Relaxed structures from a DFT study of the aqueous cleavage of the Sn-O bond of Sn(OH)3-OIn(OH)2(H2O) (a cluster model of an oxide of In, Ga, Zn or Sn, such as IGZO or ITO) by HF2⁻; 3 further explicit waters

They can include metastable forms and fragments. Learned potentials proposed many of the starting structures.

The products' complex (2 F, 14 H, 1 In, 10 O and 1 Sn atoms, charge -1, singlet), relaxed in B3LYP-D4 in a continuum of water:
28
pbc="F F F"
O 3.112 0.859 -2.771
In 1.467 1.109 -1.579
O 0.912 2.995 -0.958
O -0.324 0.219 -2.132
O 2.117 0.04 0.183
Sn -1.524 -1.071 1.498
O -1.854 0.409 -0.071
O -0.503 -2.289 0.198
O 0.282 -0.196 1.953
F -2.391 0.305 2.722
F -1.358 -2.358 3.055
O -3.33 -1.908 1.066
O 2.07 -2.558 -0.343
O -1.179 2.867 0.658
H 2.979 1.323 -3.612
H 1.68 3.501 -0.652
H -1.646 1.342 0.243
H -0.172 -0.715 -2.347
H -1.268 0.276 -0.902
H -1.087 -2.986 -0.136
H 0.144 0.602 2.487
H 1.379 0.011 0.895
H -3.775 -1.397 0.372
H 1.084 -2.531 -0.167
H -0.871 2.858 1.577
H 2.157 -2.75 -1.289
H 2.247 -0.927 -0.05
H -0.35 2.969 0.102

An intermediate (2 F, 14 H, 1 In, 10 O and 1 Sn atoms, charge -1, singlet), relaxed in B3LYP-D4 in a continuum of water:
28
pbc="F F F"
O 1.729 -0.476 0.972
In 1.32 1.186 -0.388
O 2.552 2.168 -1.682
O -0.639 1.864 0.241
O 0.442 -0.336 -1.641
Sn -1.29 -1.536 -1.206
O -0.256 -3.29 -1.425
O -2.267 0.287 -0.94
O -0.645 -1.513 0.786
F 1.704 0.833 3.18
F -3.01 -2.488 -0.64
O -1.768 -1.569 -3.202
O -0.899 0.61 2.587
O 2.056 2.472 1.317
H 1.788 -0.098 1.902
H 2.482 1.76 -2.559
H -0.757 1.563 1.191
H -1.34 1.296 -0.258
H -0.437 -3.676 -2.296
H -3.081 0.17 -0.427
H -0.734 -2.396 1.174
H 0.454 -0.091 -2.58
H 0.862 -1.005 0.949
H -2.361 -0.831 -3.408
H -0.898 -0.21 2.038
H 0.03 0.683 2.919
H 1.971 1.911 2.165
H 2.993 2.71 1.233

An intermediate (2 F, 14 H, 1 In, 10 O and 1 Sn atoms, charge -1, singlet), relaxed in B3LYP-D4 in a continuum of water:
28
pbc="F F F"
O 2.291 -1.314 0.115
In 0.392 -1.379 1.048
O -0.555 -1.685 -0.905
O 0.842 -2.761 2.502
O 0.257 0.76 1.199
Sn -1.074 2.05 0.148
O -1.271 0.723 -1.435
O -2.54 1.053 1.2
O -2.268 3.469 -0.697
F -0.763 3.351 1.666
F 0.626 2.789 -0.733
O -1.78 -1.347 1.719
O 1.709 -2.33 -2.264
O 2.789 1.106 -1.084
H 2.986 -1.674 0.686
H -0.867 -0.749 -1.183
H 0.066 -2.911 3.064
H 2.097 -1.974 -1.413
H -0.776 1.037 -2.208
H -3.401 1.123 0.758
H -2.605 3.147 -1.547
H -2.159 -0.414 1.539
H -1.863 -1.496 2.674
H 1.151 1.137 1.212
H 0.155 -1.942 -1.552
H 1.964 -1.692 -2.947
H 2.002 1.67 -0.944
H 2.594 0.256 -0.618
